Relaxed structures: amorphous Si53P21Zn19La7 oxide

A learned potential made each cell by melting and quenching, and DFT then relaxed it at 0 K.

A cell of the glass, with its volume free (La3O64P7Si18Zn6), relaxed in r2SCAN+rVV10:
98
Lattice="11.0934 0 0 0 11.0934 0 0 0 11.0934" pbc="T T T"
Si 3.675 7.564 0.038
O 3.525 3.193 0.262
O 0.815 2.917 0.515
O 2.779 8.791 0.539
Si 6.174 0.38 0.847
O 7.707 8.53 0.756
O 3.49 6.198 0.884
Zn 8.815 7.039 0.872
Si 6.168 8.483 1.106
O 0.275 9.186 1.073
O 5.58 10.035 1.251
O 5.189 1.584 1.382
O 0.612 6.111 1.369
O 7.634 0.484 1.471
O 10.113 1.126 1.53
P 4.226 2.781 1.527
Si 10.873 2.526 1.662
O 9.758 3.679 1.87
O 4.889 3.887 2.29
Zn 4.8 5.816 2.328
O 5.844 7.401 2.298
Si 8.952 0.374 2.385
O 3.092 2.08 2.437
O 8.445 5.93 2.373
Si 11.049 9.367 2.65
P 0.44 6.445 2.821
O 9.559 10.019 2.753
Si 9.314 4.731 3.015
O 0.663 2.375 3.07
O 10.757 7.739 3.058
P 2.099 2.444 3.601
O 10.778 5.327 3.558
O 1.793 6.518 3.583
O 1.054 9.906 3.652
O 8.582 1.148 3.755
O 2.349 3.966 3.805
Zn 7.347 7.099 3.782
O 8.721 3.958 4.272
O 7.055 8.867 4.321
O 4.085 5.91 4.386
Si 2.564 5.403 4.524
O 6.445 5.221 4.744
O 2.318 1.567 4.752
O 6.354 0.205 4.928
Si 7.547 1.277 4.983
O 6.721 2.667 5.067
O 8.628 6.492 5.123
Si 7.515 4.113 5.349
Si 6.237 9.724 5.344
La 2.454 10.183 5.546
Si 5.098 5.423 5.682
O 4.722 9.327 5.723
O 2.088 5.367 6.04
O 0.011 6.803 6.046
O 4.492 4.047 6.179
Si 9.52 7.119 6.224
O 8.462 1.189 6.319
O 9.412 8.726 6.422
Zn 4.925 2.319 6.604
O 3.902 0.719 6.74
O 5.285 6.567 6.756
O 7.828 4.171 6.886
Si 0.79 5.711 6.92
O 6.986 9.695 6.896
O 11.014 4.337 7.085
O 2.542 8.272 7.299
Si 8.473 9.442 7.502
O 1.825 11.009 7.653
Si 9.088 1.134 7.782
O 10.441 2.042 7.82
O 9.285 6.544 7.784
O 6.031 1.568 8.008
La 5.029 8.382 8.017
P 3.218 0.384 8.113
O 9.328 10.667 8.085
P 10.782 3.464 8.374
O 1.142 6.293 8.412
Si 1.915 7.765 8.66
Zn 7.713 4.334 8.759
O 8.108 8.459 8.784
O 3.986 10.308 8.764
O 3.218 1.625 8.99
O 8.227 1.623 9.072
O 1.043 3.382 9.053
P 8.602 6.992 9.106
O 9.692 4.024 9.229
P 6.679 1.822 9.32
O 7.363 6.169 9.36
O 3.175 7.153 9.6
O 1.07 8.691 9.671
O 6.556 3.204 9.908
O 9.61 6.953 10.227
O 6.289 0.687 10.331
Zn 1.852 1.711 10.321
La 1.814 4.894 10.775
O 1.549 -0.001 10.924
O 5.23 7.967 10.905
Si 1.417 9.545 11.061

A cell of the glass, with its volume free (La2O68P8Si19Zn7), relaxed in r2SCAN+rVV10:
104
Lattice="11.2578 0 0 0 11.2578 0 0 0 11.2578" pbc="T T T"
P 2.203 6.333 0.235
O 8.263 3.63 0.253
Si 9.641 4.525 0.28
Si 5.165 6.458 0.281
O 5.118 2.856 0.501
O 3.631 6.194 0.85
Si 1.333 9.141 0.823
O 0.666 1.204 0.97
Si 5.259 1.347 1.035
Si 0.865 2.873 1.095
O 9.464 5.901 1.077
O 2.591 10.085 1.084
O 10.721 3.591 1.167
O 1.274 5.668 1.177
O 6.829 1.046 1.287
O 6.02 6.909 1.553
Zn 7.725 2.783 1.817
Zn 6.903 10.454 1.777
O 0.519 8.632 2.068
O 5.426 9.332 2.424
O 4.568 0.949 2.482
O 1.713 2.884 2.49
Zn 3.74 10.392 2.49
O 6.405 3.898 2.735
La 10.839 6.596 2.664
Si 5.681 7.797 2.858
Zn 1.367 1.116 3.203
O 8.912 2.046 3.153
Zn 2.414 4.349 3.476
O 4.39 7.245 3.633
O 2.042 6.124 3.902
O 6.938 7.543 3.892
O 7.07 10.782 3.919
O 4.182 3.73 3.971
P 5.688 3.842 4.048
O 10.947 4.748 3.986
O 2.438 10.995 3.96
Zn 5.585 0.943 4.192
O 11.027 1.206 4.242
P 9.66 1.811 4.407
Si 3.099 7.074 4.587
O 9.448 9.622 4.574
O 6.002 5.163 4.84
O 6.262 2.695 4.927
O 10.955 7.626 4.886
O 2.595 8.567 4.916
Si 8.198 10.613 5.019
Si 6.814 6.518 5.143
Si 2.095 10.043 5.225
O 8.818 0.841 5.355
O 9.69 3 5.405
Si 10.802 4.232 5.444
P 10.583 8.929 5.424
O 0.47 9.968 5.515
O 8.296 6.152 5.645
O 0.974 3.595 5.918
O 3.578 6.443 6.037
O 5.09 0.683 6.087
O 5.924 7.254 6.309
O 7.855 10.164 6.564
O 2.784 10.617 6.575
O 2.807 1.966 6.725
O 10.253 5.16 6.675
Si 3.729 0.637 6.934
O 10.03 8.778 6.871
P 8.785 5.588 7.081
P 4.702 6.626 7.096
Si 1.481 2.746 7.178
La 6.887 2.043 7.365
O 7.981 4.305 7.362
O 0.336 1.62 7.58
Si 9.034 9.803 7.647
O 5.005 5.415 7.844
O 4.218 7.85 7.949
O 10.046 11.067 7.868
O 8.701 6.627 8.1
O 9.213 2.122 8.301
P 10.375 1.208 8.426
O 1.643 3.703 8.442
O 4.209 0.658 8.499
O 6.056 9.44 8.981
O 8.485 9.336 9.078
O 7.316 0.278 9.167
O 6.482 3.096 9.349
Si 4.687 8.635 9.295
Zn 8.389 3.861 9.419
O 3.923 3.591 9.638
O 3.542 9.695 9.651
P 7.258 10.14 9.713
Si 2.394 4.014 9.814
Si 3.623 0.036 9.899
O 10.82 1.028 9.888
O 2.12 0.617 10.041
O 10.069 4.55 9.986
O 2.277 5.641 10.1
Si 5.373 3.666 10.365
O 4.986 7.652 10.496
Si 0.74 0.341 10.839
O 5.741 5.175 10.812
O 0.409 10.041 11.027
O 4.613 0.397 11.118
O 1.763 3.252 11.07
O 1.883 7.798 11.182
O 7.264 9.861 11.181

A cell of the glass, with its volume free (La3O67P7Si19Zn7), relaxed in r2SCAN+rVV10:
103
Lattice="11.2307 0 0 0 11.2307 0 0 0 11.2307" pbc="T T T"
O 8.627 3.94 0.622
O 8.94 11.058 0.873
O 6.543 8.274 0.963
O 6.735 5.753 1.145
Si 3.529 10.096 1.218
P 4.931 1.323 1.343
Si 1.332 5.144 1.323
O 10.879 8.818 1.298
O 10.234 2.032 1.457
O 2.498 4.055 1.536
O 2.214 10.895 1.515
O 4.935 10.956 1.501
O 6.324 1.888 1.574
Si 9.812 3.577 1.673
Zn 6.826 3.78 1.715
O 11.066 4.607 1.701
P 6.784 7.108 1.876
Si 9.7 0.598 2.033
O 3.531 8.619 1.981
O 1.718 6.526 2.106
O 3.938 1.801 2.422
O 8.282 7.303 2.373
O 10.945 10.987 2.698
Si 2.421 7.79 2.844
Si 11.139 9.401 2.771
Zn 2.076 0.96 2.922
Zn 3.726 3.672 2.99
O 8.952 3.557 3.105
O 5.912 7.127 3.107
O 8.758 0.914 3.341
O 5.628 4.097 3.344
O 1.3 8.84 3.351
O 0.698 2.067 3.635
O 9.988 8.79 3.735
Si 9.088 7.489 3.767
Si 8.681 2.303 4.128
O 9.744 6.062 4.223
O 3.152 7.205 4.2
O 3.048 0.057 4.415
O 3.045 3.201 4.671
O 7.243 2.535 4.789
Si 6.348 3.887 4.768
Si 0.154 1.938 5.095
O 7.261 5.185 5.084
O 8.136 7.529 5.146
La 5.614 7.909 5.242
O 9.79 2.34 5.331
Si 8.662 5.902 5.484
O 1.839 5.318 5.714
Si 2.67 6.686 5.697
P 3.712 11.12 5.724
O 0.331 0.493 5.806
O 4.687 9.969 5.79
Si 2.221 3.76 5.881
O 5.403 3.754 6.075
O 4.503 1.178 6.195
O 0.788 3.024 6.17
O 1.655 7.812 6.235
O 4.073 6.57 6.476
O 9.306 5.367 6.804
Si 4.557 2.638 6.88
O 2.646 10.944 6.858
Si 1.039 11.148 7.127
O 3.157 3.411 7.211
O 6.475 7.332 7.375
O 0.33 9.718 7.41
Si 1.126 8.337 7.641
La 10.039 3.446 7.896
O 7.733 3.095 8.118
O 11.188 7.284 8.192
O 5.278 2.536 8.339
O 8.754 7.819 8.29
O 0.912 0.882 8.392
P 7.187 7.763 8.635
O 2.393 8.735 8.57
La 4.669 5.57 8.658
O 2.285 6.045 8.688
O 0.711 4.104 8.977
P 6.644 2.758 9.121
P 9.958 7.211 9.111
O 6.77 9.106 9.175
O 10.012 1.549 9.602
P 1.798 4.931 9.599
O 9.63 5.841 9.608
O 6.924 6.654 9.654
Si 0.268 0.93 9.921
O 6.921 1.507 9.903
O 6.346 4.021 9.965
O 3.085 4.152 9.956
O 4.136 7.382 10.086
Si 2.915 8.444 10.071
O 10.183 8.233 10.225
O 0.142 10.571 10.409
Zn 8.529 0.927 10.667
Zn 7.877 5.261 10.665
Zn 5.583 8.701 10.669
O 3.736 9.699 10.825
O 1.148 1.784 10.892
O 1.245 5.528 10.946
O 1.532 8.315 10.905
Si 0.112 9.105 11.033
O 4.378 1.663 11.205
Zn 2.744 2.64 11.217

A cell of the glass, with its volume free (La2O68P8Si19Zn7), relaxed in r2SCAN+rVV10:
104
Lattice="11.5867 0 0 0 11.5867 0 0 0 11.5867" pbc="T T T"
O 9.653 8.515 0.028
O 3.33 3.547 0.355
O 7.215 7.742 0.372
Si 11.024 7.876 0.537
Si 5.734 8.36 0.536
O 2.871 0.912 0.565
Si 11.36 4.842 0.655
O 5.702 9.967 0.708
Si 2.788 4.975 0.849
O 10.736 6.317 0.854
O 8.275 11.399 1.078
O 10.507 3.655 1.339
O 1.254 4.845 1.308
O 1.477 10.515 1.544
Si 2.236 0.372 1.933
O 5.123 7.671 1.873
O 6.23 0.988 2.038
O 0.105 8.487 1.954
P 7.701 0.704 2.132
O 2.656 8.391 2.124
O 8.485 2.041 2.193
O 3.582 5.368 2.232
Zn 5.104 11.014 2.2
P 1.375 9.231 2.405
O 1.146 1.345 2.568
Si 9.723 3.025 2.587
O 3.427 0.101 2.953
Si 4.119 8.254 2.968
O 9.04 4.333 3.295
O 7.807 0.02 3.593
O 10.616 2.179 3.614
P 3.356 5.601 3.741
O 4.652 9.574 3.669
O 1.371 9.523 3.872
O 9.95 10.398 3.934
Si 0.562 1.793 4.026
O 1.854 5.621 4.033
O 3.879 7.039 4.047
O 6.79 4.05 4.344
O 1.312 3.129 4.5
P 8.236 4.388 4.626
O 4.089 4.611 4.564
P 8.742 10.905 4.667
Zn 3.653 10.968 4.739
Zn 11.583 10.415 4.88
O 0.712 0.631 5.143
Si 1.104 4.6 5.15
O 11.217 5.063 5.319
O 8.393 5.692 5.332
O 4.554 1.101 5.422
O 8.858 3.191 5.441
Zn 5.666 4.951 5.54
O 7.966 9.943 5.488
O 9.22 0.529 5.584
O 6.924 1.602 6.01
Si 8.518 1.838 6.255
P 5.591 1.001 6.481
O 2.039 4.699 6.463
Zn 10.019 5.821 6.533
O 3.274 10.316 6.516
O 0.131 9.695 6.653
O 9.981 7.765 6.753
O 5.832 11.088 6.846
O 5.872 5.918 7.124
O 2.389 2.198 7.456
P 10.754 8.849 7.514
Si 4.544 10.186 7.536
La 1.529 0.125 7.613
Si 2.636 3.755 7.625
O 4.256 4.143 7.723
La 7.612 8.699 7.705
O 5.3 1.702 7.82
O 8.972 2.012 7.76
O 9.362 4.701 7.926
O 5.292 8.848 7.871
O 9.728 9.741 8.172
P 5.182 5.254 8.328
O 0.08 8.1 8.547
O 11.181 2.848 8.734
Si 9.569 3.272 8.671
O 4.065 11.202 8.761
O 4.178 6.239 8.948
O 1.906 4.282 8.992
Si 4.944 0.934 9.275
O 6.157 4.742 9.332
O 1.175 10.348 9.399
O 2.559 8.073 9.515
Zn 8.094 5.166 9.59
O 8.352 7.068 9.614
Si 0.682 3.516 9.724
Si 1.113 8.786 9.655
O 3.894 1.933 9.978
O 7.686 9.482 10.032
O 6.248 0.621 10.057
O 8.845 3.46 10.077
Si 3.632 7.109 10.202
O 1.354 2.332 10.621
O 11.531 4.601 10.661
Si 8.273 8.179 10.795
O 4.836 7.931 10.85
O 0.607 8.216 11.092
Zn 7.097 10.966 11.136
Si 2.875 2.194 11.177
O 3.013 6.12 11.335

A cell of the glass, with its volume free (La3O64P7Si18Zn6), relaxed in r2SCAN+rVV10:
98
Lattice="11.1544 0 0 0 11.1544 0 0 0 11.1544" pbc="T T T"
O 9.902 0.632 0.076
O 4.684 1.4 0.54
O 0.38 9.872 0.533
O 1.331 6.508 0.677
O 6.045 10.291 0.69
La 8.951 2.668 0.812
O 0.182 3.274 0.817
O 2.326 0.314 1.188
O 2.694 2.888 1.337
O 7.515 0.977 1.636
Si 3.44 1.429 1.559
La 5.665 5.449 1.658
O 9.552 7.546 1.651
Si 1.336 10.358 1.771
P 7.02 10.731 1.81
P 1.239 3.195 1.882
O 6.846 7.346 1.857
O 8.133 9.705 1.908
Si 2.021 6.083 2.033
O 3.576 6.155 2.187
O 7.978 4.506 2.28
Si 8.195 8.044 2.317
O 2.179 9.118 2.381
O 1.379 4.605 2.57
O 3.994 1.09 3.05
O 1.015 2.182 2.954
O 0.36 10.84 2.957
O 6.154 10.618 3.096
O 5.334 3.842 3.246
O 9.38 2.83 3.263
O 1.331 6.876 3.386
P 8.674 4.175 3.588
Si 2.021 8.306 3.791
Si 5.197 0.488 3.942
O 8.293 8.111 3.948
O 9.584 5.236 4.116
Zn 10.806 2.069 4.297
Zn 0.317 5.385 4.429
O 3.498 8.09 4.377
O 6.148 1.648 4.536
Si 6.054 3.281 4.509
Si 0.54 10.691 4.567
O 7.619 3.841 4.721
O 1.014 9.138 4.788
O 6.027 7.162 5.019
O 10.352 0.268 5.127
O 1.747 0.495 5.121
O 4.649 10.706 5.133
O 0.448 3.587 5.306
Si 7.45 8.002 5.309
Si 4.49 7.449 5.476
O 6.924 9.508 5.75
O 5.395 3.68 5.936
O 3.743 6.106 5.999
O 0.666 6.394 6.083
Si 5.463 9.923 6.303
O 3.686 1.659 6.439
O 8.373 7.456 6.496
Si 2.244 0.966 6.589
O 4.598 8.586 6.663
Si 0.221 3.182 6.839
Zn 9.643 0.405 6.95
O 9.948 2.45 7.03
Si 4.549 2.877 7.041
Zn 9.889 8.203 7.18
O 1.286 2.064 7.296
Zn 8.203 3.04 7.449
O 10.791 9.889 7.407
Si 3.561 5.559 7.497
P 0.686 6.022 7.534
O 7.896 1.09 7.624
O 2.174 10.824 7.551
O 5.627 10.822 7.61
O 3.521 3.965 7.663
O 0.303 4.526 7.791
O 5.615 2.28 8.089
O 2.147 6.133 8.111
Si 6.43 0.879 8.29
O 7.694 4.58 8.298
O 4.866 6.146 8.259
O 10.897 6.893 8.33
Si 0.978 10.08 8.37
O 1.592 8.798 9.1
O 0.404 11.147 9.522
Zn 3.397 8.952 9.618
P 7.768 4.988 9.765
P 5.2 6.4 9.764
O 6.495 0.676 9.882
O 6.796 6.285 9.854
O 4.069 10.623 10.032
O 4.86 7.826 10.075
O 9.754 9.474 10.082
O 9.128 5.449 10.224
O 4.601 5.337 10.611
P 10.579 10.604 10.629
O 7.25 3.913 10.715
Si 5.248 0.147 10.8
La 10.613 7.27 10.887

A cell of the glass, with its volume free (La2O68P8Si19Zn7), relaxed in r2SCAN+rVV10:
104
Lattice="11.5498 0 0 0 11.5498 0 0 0 11.5498" pbc="T T T"
La 3.544 8.511 0.093
O 8.17 4.866 0.233
Si 7.938 6.475 0.205
O 5.702 3.812 0.315
Si 10.983 2.248 0.418
Zn 10.367 8.685 0.428
Si 6.831 10.531 0.444
O 5.547 11.515 0.448
O 3.085 0.687 0.472
O 0.915 1.678 0.627
Si 7.281 3.531 0.573
O 0.123 5.635 0.846
O 2.937 3.172 0.946
O 9.149 7.316 0.859
O 6.487 6.647 0.967
P 2.362 1.864 1.261
O 2.014 9.137 1.778
O 10.326 2.551 1.859
O 7.328 10.159 1.933
O 7.357 2.995 2.066
Zn 10.438 6.388 2.097
O 4.989 8.254 2.118
P 5.868 7.074 2.332
O 11.242 8.274 2.258
O 9.311 0.265 2.566
O 2.325 1.426 2.702
P 0.976 8.928 2.827
O 8.977 5.581 3.031
O 5.235 5.899 3.009
Si 7.972 11.064 3.121
Si 9.919 1.668 3.166
O 7.178 7.479 3.155
O 6.918 0.7 3.478
Si 7.228 2.326 3.527
O 0.696 10.127 3.693
O 1.525 7.751 3.823
Zn 1.301 0.391 3.867
P 8.187 6.487 3.949
O 11.162 1.385 4.117
O 8.78 2.399 4.065
O 6.13 3.039 4.411
O 9.236 7.562 4.388
O 8.412 10.127 4.36
O 7.385 5.815 4.995
O 3.254 8.985 5.141
La 5.027 5.085 5.185
P 2.245 7.802 5.219
Si 8.96 8.924 5.278
O 2.917 6.509 5.481
O 3.822 11.527 5.601
O 1.536 1.106 5.802
Zn 11.246 1.381 6.026
O 3.883 2.587 6.041
O 10.351 9.255 6.017
Zn 5.792 2.234 6.182
O 5.581 9.7 6.234
Si 4.019 10.036 6.16
Si 3.059 1.261 6.34
O 1.214 8.223 6.262
O 7.827 8.433 6.289
O 7.226 1.173 6.879
O 6.1 4.067 6.922
O 5.433 7.176 6.854
Si 11.255 8.26 6.98
Si 6.39 8.489 6.976
O 9.763 1.336 7.065
O 10.669 6.801 7.065
O 3.341 9.864 7.644
P 8.422 1.618 7.68
O 3.112 0.91 7.947
O 8.338 3.125 8.039
Si 7.131 4.293 8.122
O 7.88 5.669 8.174
Zn 4.184 6.971 8.228
Zn 9.639 6.107 8.43
O 11.436 8.985 8.388
O 6.722 8.901 8.519
Si 2.888 11.048 8.702
O 2.67 6.091 8.829
O 8.411 0.862 9.044
O 1.359 10.96 9.177
O 6.223 3.956 9.426
Si 0.627 9.568 9.719
O 4.997 7.507 9.889
Si 6.458 8.167 9.927
O 3.678 4.215 10.034
O 3.933 10.938 9.982
O 10.608 5.896 10.109
P 2.715 5.419 10.19
O 1.843 8.654 10.222
O 4.799 1.879 10.283
O 1.297 4.742 10.338
O 7.675 7.163 10.312
Si 5.065 3.474 10.425
Si 8.63 1.045 10.646
O 11.059 9.868 10.832
P 11.457 5.066 11.021
Si 4.368 0.548 11.06
O 10.174 1.198 11.06
O 10.886 3.626 11.097
O 7.819 2.336 11.158
O 6.348 9.234 11.167
O 8.072 11.216 11.247
O 3.018 6.231 11.399
